Relaxed structures from a DFT study of Si substituting for Al at the Σ3 (112)[1-10] symmetric tilt grain boundary in L12 Al3Sc

They can include metastable forms and reference structures, such as a clean host or a free molecule. Learned potentials proposed many of the starting structures, and made any amorphous part.

A periodic cell (Al179Sc60Si), relaxed in r2SCAN with the first 40 atoms held:
240
Lattice="11.5587 7.0782 0 -11.5587 7.0782 0 0 0 25.6101" pbc="T T T"
Sc 0 2.244 0.125
Sc 0 9.322 0.125
Al -7.167 4.613 0.354
Al -4.392 4.613 0.354
Al 4.392 4.613 0.354
Al 7.167 4.613 0.354
Al -1.486 4.699 0.416
Al 1.485 4.699 0.416
Al -1.486 11.777 0.416
Al 1.485 11.777 0.416
Sc -2.957 2.21 0.86
Sc 2.957 2.21 0.86
Al -5.78 9.195 0.866
Al 5.779 9.195 0.866
Sc -2.957 9.288 0.86
Sc 2.957 9.288 0.86
Al -10.169 7.025 1.826
Al -1.39 7.025 1.826
Al 1.39 7.025 1.826
Al 10.169 7.025 1.826
Al -7.186 6.944 1.862
Al -4.374 6.944 1.862
Al 4.373 6.943 1.862
Al 7.185 6.943 1.862
Al -5.78 4.835 23.697
Sc -2.883 4.805 23.654
Sc 2.883 4.805 23.654
Al 5.779 4.835 23.697
Sc -2.883 11.883 23.654
Sc 2.883 11.883 23.654
Al 0 4.733 23.753
Al 0 11.811 23.753
Al -9.997 7.127 24.718
Al -1.562 7.127 24.718
Al 1.562 7.127 24.718
Al 9.997 7.127 24.718
Al -7.208 7.172 24.718
Al -4.351 7.172 24.718
Al 4.351 7.172 24.718
Al 7.208 7.172 24.718
Al -2.899 4.569 2.746
Al 2.902 4.569 2.746
Al -2.899 11.647 2.747
Al 2.902 11.647 2.745
Sc -5.778 4.56 2.779
Sc 0.002 4.614 2.78
Sc 5.78 4.56 2.779
Sc 0.002 11.692 2.78
Al -1.422 2.217 3.411
Al 1.424 2.218 3.413
Al -1.421 9.295 3.412
Al 1.424 9.297 3.413
Al -7.222 9.276 3.473
Al -4.334 9.277 3.474
Al 4.337 9.275 3.472
Al 7.225 9.277 3.474
Sc -8.673 6.961 4.359
Al -5.778 6.957 4.357
Sc -2.882 6.963 4.361
Al 0.002 6.979 4.354
Sc 2.886 6.961 4.359
Al 5.78 6.957 4.357
Sc 8.677 6.962 4.36
Al 0.002 14.057 4.354
Al -7.223 4.606 5.231
Al -4.329 4.607 5.231
Al -1.441 4.618 5.227
Al 1.447 4.617 5.226
Al 4.336 4.606 5.232
Al 7.229 4.606 5.23
Al -1.442 11.695 5.226
Al 1.447 11.694 5.225
Al -2.878 2.249 5.99
Al 2.884 2.249 5.991
Sc 0.002 2.252 5.98
Sc -5.777 9.309 6.002
Al -2.879 9.325 5.991
Sc 0.002 9.33 5.981
Al 2.884 9.327 5.991
Sc 5.782 9.309 6.001
Al -7.228 6.946 6.863
Al -4.324 6.947 6.863
Al 4.33 6.947 6.863
Al 7.234 6.947 6.862
Al -10.116 6.959 6.872
Al -1.435 6.961 6.874
Al 1.442 6.96 6.874
Al 10.122 6.96 6.872
Al -5.776 4.584 7.754
Sc -2.887 4.602 7.773
Al 0.004 4.612 7.757
Sc 2.897 4.603 7.771
Al 5.782 4.584 7.756
Sc -2.89 11.68 7.77
Al 0.003 11.689 7.752
Sc 2.896 11.68 7.769
Al -1.428 2.235 8.481
Al 1.436 2.237 8.483
Al -7.227 9.29 8.474
Al -4.327 9.291 8.476
Al -1.428 9.314 8.485
Al 1.434 9.315 8.484
Al 4.333 9.291 8.473
Al 7.232 9.29 8.473
Sc -5.776 6.941 9.341
Sc 5.783 6.943 9.341
Al -8.653 6.946 9.389
Al 2.907 6.948 9.387
Al 8.66 6.946 9.39
Al -2.899 6.951 9.383
Sc 0.002 6.973 9.416
Sc 0.002 14.052 9.409
Al -1.491 4.695 10.4
Al 1.5 4.691 10.391
Al -1.491 11.765 10.383
Al 1.495 11.767 10.38
Al -7.197 4.657 10.491
Al -4.359 4.653 10.484
Al 4.364 4.656 10.491
Al 7.204 4.657 10.493
Sc -2.881 2.267 10.846
Sc 2.888 2.266 10.853
Al -5.777 9.316 10.892
Sc -2.88 9.344 10.853
Sc 2.889 9.348 10.85
Al 5.785 9.318 10.894
Al 0.001 2.343 10.952
Al 0.001 9.415 10.962
Al -10.003 7.023 11.919
Al -7.207 6.981 11.92
Al -4.35 6.98 11.911
Al -1.574 7.03 11.929
Al 1.575 7.031 11.915
Al 4.359 6.984 11.919
Al 7.214 6.986 11.917
Al 10.007 7.027 11.918
Sc -0.003 11.888 12.939
Sc 0.009 4.86 12.965
Al -1.486 2.396 13.22
Al 1.485 2.379 13.221
Al -1.503 9.405 13.237
Al 1.496 9.446 13.225
Al -7.163 9.537 13.161
Al -4.392 9.541 13.158
Al 4.4 9.542 13.161
Al 7.18 9.568 13.16
Sc -2.934 4.917 13.704
Sc 2.965 4.863 13.662
Al -5.773 4.963 13.664
Al 5.787 4.963 13.656
Sc -2.951 11.936 13.663
Sc 2.958 11.94 13.664
Al -10.174 7.126 14.63
Si -1.318 7.099 14.621
Al 1.353 7.104 14.622
Al 10.167 7.135 14.628
Al -7.191 7.21 14.668
Al -4.392 7.224 14.655
Al 4.381 7.211 14.664
Al 7.189 7.217 14.662
Al 2.902 2.502 15.549
Al -2.898 2.515 15.55
Sc -0.001 2.461 15.585
Sc -0.027 9.492 15.58
Sc -5.779 9.591 15.585
Al -2.926 9.635 15.571
Al 2.896 9.584 15.55
Sc 5.781 9.596 15.583
Al -1.407 4.861 16.219
Al 1.434 4.85 16.212
Al -1.414 11.938 16.212
Al 1.413 11.923 16.205
Al -7.225 4.877 16.275
Al -4.335 4.886 16.274
Al 4.339 4.879 16.274
Al 7.22 4.887 16.274
Sc -2.856 7.199 17.106
Al -0.002 0.095 17.156
Sc -8.679 7.188 17.163
Al -5.776 7.199 17.161
Al 0.011 7.171 17.184
Sc 2.879 7.191 17.153
Al 5.779 7.2 17.16
Sc 8.675 7.197 17.162
Al -1.445 2.46 18.028
Al 1.443 2.456 18.028
Al -7.227 9.546 18.032
Al -4.337 9.544 18.037
Al -1.449 9.537 18.029
Al 1.443 9.537 18.023
Al 4.331 9.546 18.032
Al 7.227 9.552 18.033
Sc -5.78 4.844 18.801
Al -2.881 4.836 18.786
Sc -0.001 4.822 18.779
Al 2.881 4.829 18.79
Sc 5.777 4.846 18.804
Al -2.883 11.903 18.788
Sc 0 11.899 18.78
Al 2.879 11.903 18.79
Al -10.121 7.189 19.674
Al -7.229 7.206 19.662
Al -4.318 7.205 19.651
Al -1.444 7.192 19.669
Al 1.44 7.191 19.675
Al 4.324 7.205 19.663
Al 7.23 7.207 19.664
Al 10.118 7.192 19.674
Sc -2.895 2.473 20.569
Al -0.001 2.462 20.552
Sc 2.893 2.471 20.567
Al -0.002 9.539 20.551
Al -5.779 9.568 20.554
Sc -2.895 9.551 20.57
Sc 2.892 9.55 20.569
Al 5.778 9.569 20.555
Al -1.433 4.838 21.282
Al 1.431 4.838 21.282
Al -7.228 4.862 21.276
Al -4.327 4.863 21.273
Al 4.329 4.861 21.278
Al 7.229 4.862 21.275
Al -1.433 11.914 21.283
Al 1.431 11.915 21.283
Sc -5.777 7.209 22.138
Sc 5.778 7.21 22.14
Sc -0.001 0.099 22.211
Al -8.655 7.204 22.19
Al -2.903 7.204 22.187
Sc 0 7.178 22.211
Al 2.902 7.204 22.19
Al 8.655 7.205 22.189
Al -1.495 2.384 23.18
Al 1.494 2.383 23.179
Al -1.495 9.462 23.179
Al 1.493 9.461 23.18
Al -7.2 9.495 23.288
Al -4.36 9.496 23.285
Al 4.359 9.495 23.29
Al 7.198 9.496 23.288

A periodic cell (Al179Sc60Si), relaxed in r2SCAN with the first 40 atoms held:
240
Lattice="11.5587 7.0782 0 -11.5587 7.0782 0 0 0 25.6101" pbc="T T T"
Sc 0 2.244 0.125
Sc 0 9.322 0.125
Al -7.167 4.613 0.354
Al -4.392 4.613 0.354
Al 4.392 4.613 0.354
Al 7.167 4.613 0.354
Al -1.486 4.699 0.416
Al 1.485 4.699 0.416
Al -1.486 11.777 0.416
Al 1.485 11.777 0.416
Sc -2.957 2.21 0.86
Sc 2.957 2.21 0.86
Al -5.78 9.195 0.866
Al 5.779 9.195 0.866
Sc -2.957 9.288 0.86
Sc 2.957 9.288 0.86
Al -10.169 7.025 1.826
Al -1.39 7.025 1.826
Al 1.39 7.025 1.826
Al 10.169 7.025 1.826
Al -7.186 6.944 1.862
Al -4.374 6.944 1.862
Al 4.373 6.943 1.862
Al 7.185 6.943 1.862
Al -5.78 4.835 23.697
Sc -2.883 4.805 23.654
Sc 2.883 4.805 23.654
Al 5.779 4.835 23.697
Sc -2.883 11.883 23.654
Sc 2.883 11.883 23.654
Al 0 4.733 23.753
Al 0 11.811 23.753
Al -9.997 7.127 24.718
Al -1.562 7.127 24.718
Al 1.562 7.127 24.718
Al 9.997 7.127 24.718
Al -7.208 7.172 24.718
Al -4.351 7.172 24.718
Al 4.351 7.172 24.718
Al 7.208 7.172 24.718
Al -2.9 4.572 2.746
Al 2.902 4.57 2.745
Al -2.9 11.649 2.745
Al 2.902 11.649 2.746
Sc -5.779 4.563 2.781
Sc 0.001 4.615 2.78
Sc 5.78 4.562 2.78
Sc 0.001 11.693 2.779
Al -1.423 2.219 3.411
Al 1.423 2.22 3.411
Al -1.423 9.297 3.41
Al 1.424 9.298 3.412
Al -7.222 9.277 3.472
Al -4.335 9.278 3.473
Al 4.337 9.278 3.472
Al 7.223 9.279 3.473
Sc -8.673 6.963 4.36
Al -5.779 6.96 4.359
Sc -2.883 6.965 4.361
Al 0.001 6.981 4.352
Sc 2.885 6.964 4.359
Al 5.78 6.961 4.357
Sc 8.676 6.966 4.36
Al 0.001 14.059 4.352
Al -7.222 4.613 5.234
Al -4.332 4.612 5.233
Al -1.441 4.62 5.225
Al 1.446 4.618 5.223
Al 4.336 4.61 5.23
Al 7.227 4.61 5.229
Al -1.443 11.697 5.223
Al 1.445 11.697 5.224
Al -2.879 2.252 5.99
Sc 0.003 2.254 5.979
Al 2.883 2.252 5.989
Sc -5.778 9.312 6.003
Al -2.88 9.329 5.989
Sc -0.001 9.332 5.979
Al 2.883 9.332 5.99
Sc 5.781 9.316 6.004
Al -7.224 6.949 6.869
Al -4.331 6.95 6.87
Al -10.115 6.963 6.873
Al -1.44 6.964 6.873
Al 1.439 6.962 6.87
Al 4.328 6.953 6.861
Al 7.234 6.953 6.861
Al 10.123 6.964 6.87
Al -5.777 4.607 7.773
Sc -2.887 4.604 7.764
Al 0.005 4.611 7.751
Sc 2.896 4.606 7.765
Al 5.781 4.596 7.755
Sc -2.892 11.685 7.764
Al -0.001 11.688 7.751
Sc 2.892 11.682 7.763
Al -1.425 2.236 8.48
Al 1.44 2.238 8.488
Al -7.225 9.307 8.456
Al -4.331 9.308 8.459
Al -1.437 9.316 8.488
Al 1.429 9.316 8.482
Al 4.33 9.3 8.474
Al 7.231 9.3 8.476
Sc 5.781 6.952 9.335
Al -8.653 6.944 9.383
Al -2.902 6.944 9.385
Sc -5.778 7.004 9.383
Sc 0.003 6.968 9.408
Al 2.904 6.951 9.383
Al 8.659 6.951 9.383
Sc 0 14.046 9.408
Al -1.486 4.685 10.374
Al 1.519 4.681 10.388
Al -1.513 11.758 10.386
Al 1.492 11.763 10.373
Al -7.196 4.654 10.468
Al -4.357 4.654 10.469
Al 4.385 4.653 10.464
Al 7.179 4.653 10.465
Sc -2.877 2.267 10.849
Sc 2.95 2.254 10.843
Sc -2.945 9.333 10.842
Al 0.021 2.334 10.947
Sc 2.882 9.345 10.851
Al 5.781 9.322 10.893
Si -5.777 9.36 10.896
Al -0.018 9.412 10.947
Al -7.197 6.942 11.938
Al -4.358 6.941 11.935
Al -9.99 7.023 11.911
Al -1.564 7.021 11.911
Al 1.56 7.023 11.916
Al 4.353 6.977 11.911
Al 7.209 6.977 11.909
Al 10.001 7.02 11.915
Sc 0.004 4.824 12.927
Sc 0.001 11.902 12.926
Al -7.135 9.539 13.143
Al -4.421 9.54 13.142
Al -1.474 2.368 13.215
Al 1.509 2.372 13.207
Al -1.503 9.45 13.206
Al 1.479 9.447 13.217
Al 4.391 9.53 13.16
Al 7.172 9.53 13.159
Al -5.778 4.943 13.686
Sc -2.952 4.851 13.668
Sc 2.961 4.855 13.661
Al 5.781 4.961 13.661
Sc -2.958 11.935 13.661
Sc 2.955 11.928 13.669
Al -10.167 7.123 14.624
Al -1.387 7.124 14.623
Al 1.39 7.124 14.629
Al 10.173 7.125 14.628
Al -7.185 7.207 14.657
Al -4.369 7.208 14.657
Al 4.372 7.206 14.661
Al 7.19 7.206 14.661
Al -2.895 2.5 15.546
Al 2.907 2.505 15.547
Al -2.905 9.584 15.546
Al 2.897 9.577 15.548
Sc 0.008 2.459 15.574
Sc -0.007 9.538 15.574
Sc -5.778 9.591 15.578
Sc 5.781 9.587 15.58
Al -1.42 4.852 16.213
Al 1.426 4.855 16.215
Al -1.423 11.932 16.215
Al 1.422 11.931 16.213
Al -7.224 4.869 16.277
Al -4.332 4.871 16.275
Al 4.336 4.871 16.274
Al 7.225 4.872 16.273
Al 0.001 0.094 17.153
Sc -8.673 7.188 17.157
Al -5.778 7.192 17.155
Sc -2.884 7.189 17.156
Al 0 7.172 17.153
Sc 2.884 7.186 17.16
Al 5.78 7.192 17.157
Sc 8.676 7.187 17.159
Al -1.442 2.455 18.022
Al 1.446 2.456 18.023
Al -7.225 9.542 18.031
Al -4.334 9.543 18.032
Al -1.446 9.535 18.022
Al 1.441 9.532 18.024
Al 4.331 9.544 18.029
Al 7.227 9.544 18.03
Sc -5.779 4.841 18.802
Al -2.881 4.824 18.79
Sc 0.001 4.82 18.78
Al 2.881 4.824 18.791
Sc 5.78 4.841 18.802
Al -2.881 11.901 18.791
Sc 0.001 11.898 18.78
Al 2.881 11.903 18.79
Al -10.119 7.19 19.672
Al -7.231 7.203 19.663
Al -4.326 7.203 19.662
Al -1.439 7.191 19.671
Al 1.438 7.189 19.672
Al 4.326 7.202 19.663
Al 7.233 7.203 19.663
Al 10.12 7.19 19.672
Sc -2.893 2.47 20.567
Al 0 2.46 20.551
Sc 2.893 2.469 20.568
Sc -2.894 9.548 20.567
Al -0.001 9.538 20.551
Sc 2.892 9.548 20.567
Al -5.779 9.565 20.554
Al 5.779 9.566 20.554
Al -1.432 4.835 21.283
Al 1.432 4.835 21.282
Al -7.229 4.859 21.277
Al -4.329 4.86 21.275
Al 4.33 4.859 21.277
Al 7.23 4.859 21.275
Al -1.432 11.913 21.283
Al 1.432 11.914 21.282
Sc -5.779 7.208 22.14
Sc 5.78 7.208 22.139
Sc 0 0.098 22.21
Al -8.656 7.203 22.189
Al -2.903 7.203 22.188
Sc 0 7.176 22.21
Al 2.903 7.202 22.189
Al 8.656 7.203 22.188
Al -1.494 2.383 23.178
Al 1.493 2.383 23.178
Al -1.495 9.462 23.178
Al 1.493 9.461 23.178
Al -7.2 9.495 23.289
Al -4.361 9.496 23.287
Al 4.358 9.494 23.287
Al 7.198 9.495 23.286

A periodic cell (Al179Sc60Si), relaxed in r2SCAN with the first 40 atoms held:
240
Lattice="11.5587 7.0782 0 -11.5587 7.0782 0 0 0 25.6101" pbc="T T T"
Sc 0 2.244 0.125
Sc 0 9.322 0.125
Al -7.167 4.613 0.354
Al -4.392 4.613 0.354
Al 4.392 4.613 0.354
Al 7.167 4.613 0.354
Al -1.486 4.699 0.416
Al 1.485 4.699 0.416
Al -1.486 11.777 0.416
Al 1.485 11.777 0.416
Sc -2.957 2.21 0.86
Sc 2.957 2.21 0.86
Al -5.78 9.195 0.866
Al 5.779 9.195 0.866
Sc -2.957 9.288 0.86
Sc 2.957 9.288 0.86
Al -10.169 7.025 1.826
Al -1.39 7.025 1.826
Al 1.39 7.025 1.826
Al 10.169 7.025 1.826
Al -7.186 6.944 1.862
Al -4.374 6.944 1.862
Al 4.373 6.943 1.862
Al 7.185 6.943 1.862
Al -5.78 4.835 23.697
Sc -2.883 4.805 23.654
Sc 2.883 4.805 23.654
Al 5.779 4.835 23.697
Sc -2.883 11.883 23.654
Sc 2.883 11.883 23.654
Al 0 4.733 23.753
Al 0 11.811 23.753
Al -9.997 7.127 24.718
Al -1.562 7.127 24.718
Al 1.562 7.127 24.718
Al 9.997 7.127 24.718
Al -7.208 7.172 24.718
Al -4.351 7.172 24.718
Al 4.351 7.172 24.718
Al 7.208 7.172 24.718
Al -2.9 4.571 2.745
Al 2.902 4.57 2.745
Al -2.9 11.647 2.748
Al 2.901 11.648 2.745
Sc -5.779 4.562 2.779
Sc 0.001 4.616 2.78
Sc 5.781 4.561 2.78
Sc 0 11.693 2.782
Al -1.422 2.219 3.408
Al 1.425 2.219 3.41
Al -1.423 9.297 3.414
Al 1.423 9.297 3.413
Al -7.222 9.277 3.473
Al -4.334 9.279 3.475
Al 4.335 9.276 3.471
Al 7.223 9.278 3.47
Al 0.002 14.059 4.349
Sc -8.675 6.962 4.359
Al -5.778 6.959 4.358
Sc -2.882 6.964 4.361
Al 0.001 6.981 4.354
Sc 2.886 6.962 4.36
Al 5.779 6.958 4.354
Sc 8.676 6.964 4.356
Al -7.225 4.608 5.231
Al -4.331 4.609 5.227
Al -1.442 4.62 5.224
Al 1.448 4.619 5.224
Al 4.337 4.609 5.233
Al 7.232 4.61 5.237
Al -1.447 11.7 5.235
Al 1.444 11.697 5.226
Al -2.879 2.25 5.981
Al 2.884 2.248 5.991
Sc 0.002 2.254 5.974
Sc -5.778 9.31 6.003
Al -2.879 9.338 5.998
Sc 0.001 9.332 5.98
Al 2.882 9.327 5.991
Sc 5.779 9.31 5.996
Al 7.232 6.96 6.84
Al -7.233 6.948 6.862
Al 4.336 6.945 6.867
Al -10.124 6.959 6.873
Al -4.325 6.95 6.864
Al -1.437 6.965 6.874
Al 1.446 6.961 6.873
Al 10.119 6.974 6.857
Al 0.004 4.614 7.749
Al -5.78 4.585 7.751
Sc -2.891 4.603 7.766
Sc 2.896 4.6 7.768
Al 5.779 4.586 7.752
Sc -2.896 11.737 7.821
Al -0.001 11.691 7.753
Sc 2.894 11.68 7.767
Al 7.226 9.305 8.45
Al -1.425 2.249 8.457
Al 1.431 2.23 8.479
Al -7.228 9.289 8.472
Al -4.327 9.293 8.474
Al -1.433 9.319 8.479
Al 1.434 9.314 8.481
Al 4.333 9.281 8.471
Sc -5.78 6.938 9.337
Sc 5.852 6.938 9.338
Si 8.671 6.977 9.338
Al -8.669 6.948 9.382
Al -2.902 6.942 9.388
Al 2.928 6.944 9.39
Sc 0.004 6.97 9.409
Sc -0.054 14.049 9.405
Al -1.502 4.674 10.387
Al 1.497 4.686 10.376
Al -1.506 11.763 10.408
Al 1.494 11.771 10.376
Al -4.35 4.641 10.498
Al -7.194 4.653 10.487
Al 4.369 4.657 10.484
Al 7.202 4.643 10.553
Sc -2.888 2.198 10.801
Sc 2.885 2.267 10.847
Sc -2.881 9.338 10.845
Sc 2.886 9.346 10.848
Al -0.001 2.333 10.942
Al -5.78 9.305 10.891
Al 5.779 9.31 10.885
Al 0.004 9.415 10.946
Al -10.003 7.027 11.909
Al -7.211 6.979 11.913
Al -4.351 6.973 11.913
Al -1.558 7.018 11.913
Al 1.568 7.023 11.912
Al 4.358 6.979 11.912
Al 7.208 6.966 11.941
Al 9.993 7.01 11.933
Sc 0.006 4.828 12.928
Sc 0.009 11.907 12.932
Al 7.178 9.538 13.142
Al -1.496 2.374 13.201
Al 1.485 2.372 13.214
Al 1.489 9.45 13.219
Al -7.164 9.535 13.157
Al -4.391 9.541 13.153
Al -1.48 9.453 13.214
Al 4.399 9.535 13.154
Sc -2.954 4.864 13.661
Sc 2.959 4.859 13.66
Al -5.774 4.956 13.659
Al 5.78 4.959 13.664
Sc -2.956 11.947 13.65
Sc 2.961 11.938 13.66
Al -10.167 7.128 14.627
Al -1.384 7.128 14.628
Al 1.393 7.126 14.628
Al 10.173 7.132 14.635
Al -7.182 7.209 14.661
Al -4.37 7.21 14.662
Al 4.376 7.21 14.662
Al 7.188 7.213 14.673
Al -2.899 2.506 15.542
Al 2.901 2.505 15.547
Al -2.899 9.584 15.542
Al 2.903 9.583 15.548
Sc -0.002 2.463 15.574
Sc 0.002 9.539 15.581
Sc -5.777 9.593 15.579
Sc 5.784 9.594 15.575
Al -1.422 4.857 16.214
Al 1.425 4.857 16.212
Al -1.421 11.935 16.213
Al 1.425 11.936 16.212
Al -7.221 4.875 16.273
Al -4.334 4.878 16.272
Al 4.338 4.877 16.274
Al 7.225 4.879 16.273
Al 0.002 0.097 17.152
Sc -8.673 7.189 17.16
Al -5.777 7.195 17.157
Sc -2.882 7.193 17.159
Al 0.001 7.173 17.154
Sc 2.885 7.19 17.162
Al 5.78 7.196 17.157
Sc 8.676 7.193 17.163
Al -1.443 2.459 18.023
Al 1.445 2.457 18.024
Al -7.226 9.546 18.029
Al -4.333 9.546 18.031
Al -1.443 9.537 18.024
Al 1.445 9.535 18.026
Al 4.333 9.546 18.029
Al 7.225 9.547 18.03
Sc -5.779 4.843 18.802
Al -2.881 4.826 18.791
Sc 0.001 4.822 18.78
Al 2.882 4.826 18.791
Sc 5.78 4.843 18.802
Al -2.881 11.904 18.791
Sc 0.002 11.9 18.779
Al 2.882 11.904 18.79
Al -10.119 7.191 19.673
Al -7.231 7.204 19.663
Al -4.326 7.205 19.663
Al -1.439 7.192 19.672
Al 1.44 7.19 19.673
Al 4.327 7.204 19.664
Al 7.232 7.205 19.663
Al 10.12 7.192 19.672
Sc -2.893 2.471 20.567
Al 0 2.461 20.552
Sc 2.894 2.47 20.568
Sc -2.893 9.55 20.567
Al 0 9.54 20.552
Sc 2.893 9.548 20.568
Al -5.779 9.567 20.555
Al 5.779 9.567 20.555
Al -1.432 4.836 21.283
Al 1.432 4.836 21.283
Al -7.229 4.86 21.277
Al -4.328 4.861 21.275
Al 4.33 4.86 21.277
Al 7.23 4.861 21.275
Al -1.432 11.914 21.283
Al 1.432 11.914 21.283
Sc -5.779 7.209 22.14
Sc 5.78 7.209 22.14
Sc 0 0.099 22.21
Al -8.656 7.203 22.189
Al -2.903 7.204 22.188
Sc 0 7.176 22.21
Al 2.903 7.203 22.189
Al 8.656 7.204 22.188
Al -1.494 2.384 23.178
Al 1.493 2.383 23.179
Al -1.494 9.462 23.178
Al 1.493 9.462 23.178
Al -7.2 9.495 23.289
Al -4.361 9.496 23.286
Al 4.358 9.495 23.287
Al 7.198 9.496 23.286
